Relaxed surfaces of MnPdTe4 (C2/m)

Miller indices refer to the conventional cell with roughly a = 13.0 Å, b = 4.0 Å, c = 6.9 Å, beta = 122.0°. A slab's termination, or an adsorbate's site, needn't be the most stable one. Unless it was free, the lattice is the bulk crystal's, which may come from another functional.

A (100) slab (4 Mn, 4 Pd and 16 Te atoms), relaxed in r2SCAN:
24
Lattice="4.0069 0 0 0 14.0012 0 0 0 22.7418" pbc="T T F"
Te 2.003 1.065 7.129
Te 2.003 8.065 7.129
Te 0 4.534 7.203
Te 0 11.535 7.203
Mn 0 6.886 8.548
Mn 0 13.887 8.548
Pd 2.003 3.383 8.618
Pd 2.003 10.383 8.618
Te 0 2.222 10.007
Te 2.003 5.726 10.011
Te 0 9.223 10.007
Te 2.003 12.726 10.011
Te 2.003 0.677 12.735
Te 0 4.174 12.731
Te 2.003 7.678 12.735
Te 0 11.175 12.731
Pd 0 6.517 14.124
Pd 0 13.518 14.124
Mn 2.003 3.014 14.194
Mn 2.003 10.014 14.194
Te 2.003 5.366 15.539
Te 2.003 12.367 15.539
Te 0 1.835 15.613
Te 0 8.835 15.613

A (100) slab with O added as an adsorbate (8 Mn, 1 O, 8 Pd and 32 Te atoms, net moment 0.3 μB), relaxed in r2SCAN with the first 24 atoms held:
49
Lattice="8.0138 0 0 0 14.0012 0 0 0 22.7418" pbc="T T F"
Te 2.003 1.065 5.879
Te 6.01 1.065 5.879
Te 2.003 8.065 5.879
Te 6.01 8.065 5.879
Te 0 4.534 5.953
Te 4.007 4.534 5.953
Te 0 11.535 5.953
Te 4.007 11.535 5.953
Mn 0 6.886 7.298
Mn 4.007 6.886 7.298
Mn 0 13.887 7.298
Mn 4.007 13.887 7.298
Pd 2.003 3.383 7.368
Pd 6.01 3.383 7.368
Pd 2.003 10.383 7.368
Pd 6.01 10.383 7.368
Te 0 2.222 8.757
Te 4.007 2.222 8.757
Te 2.003 5.726 8.761
Te 6.01 5.726 8.761
Te 0 9.223 8.757
Te 4.007 9.223 8.757
Te 2.003 12.726 8.761
Te 6.01 12.726 8.761
Te 0.003 11.295 11.408
Te 4.004 11.295 11.408
Te 2.003 0.822 11.534
Te 6.01 0.816 11.476
Te 6.01 7.748 11.467
Te 2.003 7.789 11.492
Te 0.038 4.29 11.707
Te 3.969 4.29 11.707
Mn 6.01 10.114 12.844
Pd 4.025 13.591 12.846
Pd 7.996 13.591 12.846
Mn 2.003 10.141 12.894
Pd -0.001 6.698 12.969
Pd 4.008 6.698 12.969
Mn 6.01 3.096 13.053
Mn 2.003 3.004 13.202
Te 6.01 12.408 14.251
Te 2.003 12.453 14.261
Te 4.079 1.769 14.441
Te 7.942 1.769 14.441
Te 6.01 5.484 14.373
Te 4.037 9.051 14.377
Te 7.984 9.051 14.377
O 2.003 4.204 14.634
Te 2.003 6.115 14.611

A (100) slab with O added as an adsorbate (8 Mn, 1 O, 8 Pd and 32 Te atoms, net moment 0.4 μB), relaxed in r2SCAN with the first 24 atoms held:
49
Lattice="8.0138 0 0 0 14.0012 0 0 0 22.7418" pbc="T T F"
Te 2.003 1.065 5.879
Te 6.01 1.065 5.879
Te 2.003 8.065 5.879
Te 6.01 8.065 5.879
Te 0 4.534 5.953
Te 4.007 4.534 5.953
Te 0 11.535 5.953
Te 4.007 11.535 5.953
Mn 0 6.886 7.298
Mn 4.007 6.886 7.298
Mn 0 13.887 7.298
Mn 4.007 13.887 7.298
Pd 2.003 3.383 7.368
Pd 6.01 3.383 7.368
Pd 2.003 10.383 7.368
Pd 6.01 10.383 7.368
Te 0 2.222 8.757
Te 4.007 2.222 8.757
Te 2.003 5.726 8.761
Te 6.01 5.726 8.761
Te 0 9.223 8.757
Te 4.007 9.223 8.757
Te 2.003 12.726 8.761
Te 6.01 12.726 8.761
Te 3.975 11.209 11.445
Te 5.933 0.703 11.466
Te 4.007 4.211 11.5
Te 2.015 7.703 11.482
Te 6.053 7.68 11.463
Te 7.978 11.228 11.459
Te 1.922 0.738 11.619
Te 0.04 4.118 11.631
Mn 5.963 3.035 12.939
Pd 0.026 6.531 12.897
Pd 4.045 6.578 12.866
Mn 5.987 10.017 12.889
Mn 1.973 10.066 12.931
Pd 3.956 13.518 12.894
Pd 7.886 13.536 12.931
Mn 2.134 3.079 13.125
Te 6.018 5.379 14.3
Te 2.083 5.504 14.319
Te 7.983 8.871 14.339
Te 5.918 12.294 14.312
Te 1.931 12.409 14.307
Te 4.143 1.786 14.445
Te 3.997 8.897 14.353
Te 7.465 1.59 14.637
O 1.171 2.453 14.587

A (100) slab with O2H added as an adsorbate (1 H, 8 Mn, 2 O, 8 Pd and 32 Te atoms, net moment 0.2 μB), relaxed in r2SCAN with the first 24 atoms held:
51
Lattice="8.0138 0 0 0 14.0012 0 0 0 22.7418" pbc="T T F"
Te 2.003 1.065 5.879
Te 6.01 1.065 5.879
Te 2.003 8.065 5.879
Te 6.01 8.065 5.879
Te 0 4.534 5.953
Te 4.007 4.534 5.953
Te 0 11.535 5.953
Te 4.007 11.535 5.953
Mn 0 6.886 7.298
Mn 4.007 6.886 7.298
Mn 0 13.887 7.298
Mn 4.007 13.887 7.298
Pd 2.003 3.383 7.368
Pd 6.01 3.383 7.368
Pd 2.003 10.383 7.368
Pd 6.01 10.383 7.368
Te 0 2.222 8.757
Te 4.007 2.222 8.757
Te 2.003 5.726 8.761
Te 6.01 5.726 8.761
Te 0 9.223 8.757
Te 4.007 9.223 8.757
Te 2.003 12.726 8.761
Te 6.01 12.726 8.761
Te 8.006 10.97 11.356
Te 4.024 4.083 11.515
Te 2.013 7.595 11.496
Te 5.996 7.581 11.524
Te 4.001 11.167 11.52
Te 6.04 0.621 11.631
Te 0.016 4.116 11.551
Te 1.947 0.631 11.652
Pd 4.007 6.426 12.887
Pd 0.001 6.466 12.925
Mn 1.989 9.951 12.923
Mn 6.013 9.953 12.931
Pd 7.998 13.35 12.883
Mn 2.029 2.988 13.028
Mn 6.014 2.979 13.032
Pd 3.997 13.465 12.974
Te 2.021 5.336 14.345
Te 5.998 5.337 14.348
Te 4.001 8.762 14.333
Te 1.956 12.274 14.319
Te 6.031 12.274 14.325
Te 8.012 8.803 14.385
Te 4.015 1.793 14.456
Te 0.018 1.923 14.571
O 7.801 3.473 15.966
H 1.394 3.883 16.865
O 0.67 3.275 17.086

A (100) slab (8 Mn, 8 Pd and 32 Te atoms), relaxed in r2SCAN with the first 24 atoms held:
48
Lattice="8.0138 0 0 0 14.0012 0 0 0 22.7418" pbc="T T F"
Te 2.003 1.065 5.879
Te 6.01 1.065 5.879
Te 2.003 8.065 5.879
Te 6.01 8.065 5.879
Te 0 4.534 5.953
Te 4.007 4.534 5.953
Te 0 11.535 5.953
Te 4.007 11.535 5.953
Mn 0 6.886 7.298
Mn 4.007 6.886 7.298
Mn 0 13.887 7.298
Mn 4.007 13.887 7.298
Pd 2.003 3.383 7.368
Pd 6.01 3.383 7.368
Pd 2.003 10.383 7.368
Pd 6.01 10.383 7.368
Te 0 2.222 8.757
Te 4.007 2.222 8.757
Te 2.003 5.726 8.761
Te 6.01 5.726 8.761
Te 0 9.223 8.757
Te 4.007 9.223 8.757
Te 2.003 12.726 8.761
Te 6.01 12.726 8.761
Te 2.003 0.616 11.516
Te 6.01 0.616 11.516
Te 0 4.115 11.496
Te 4.008 4.115 11.497
Te 2.003 7.615 11.514
Te 6.01 7.615 11.514
Te 0 11.118 11.495
Te 4.007 11.117 11.493
Pd 0 6.451 12.9
Pd 4.007 6.452 12.901
Pd 0 13.452 12.902
Pd 4.007 13.452 12.9
Mn 2.004 2.953 12.964
Mn 6.011 2.953 12.964
Mn 2.004 9.955 12.959
Mn 6.01 9.955 12.959
Te 2.003 5.298 14.313
Te 6.01 5.298 14.314
Te 2.004 12.296 14.313
Te 6.01 12.296 14.313
Te 0.001 1.774 14.386
Te 4.007 1.775 14.385
Te 0 8.777 14.381
Te 4.007 8.779 14.382
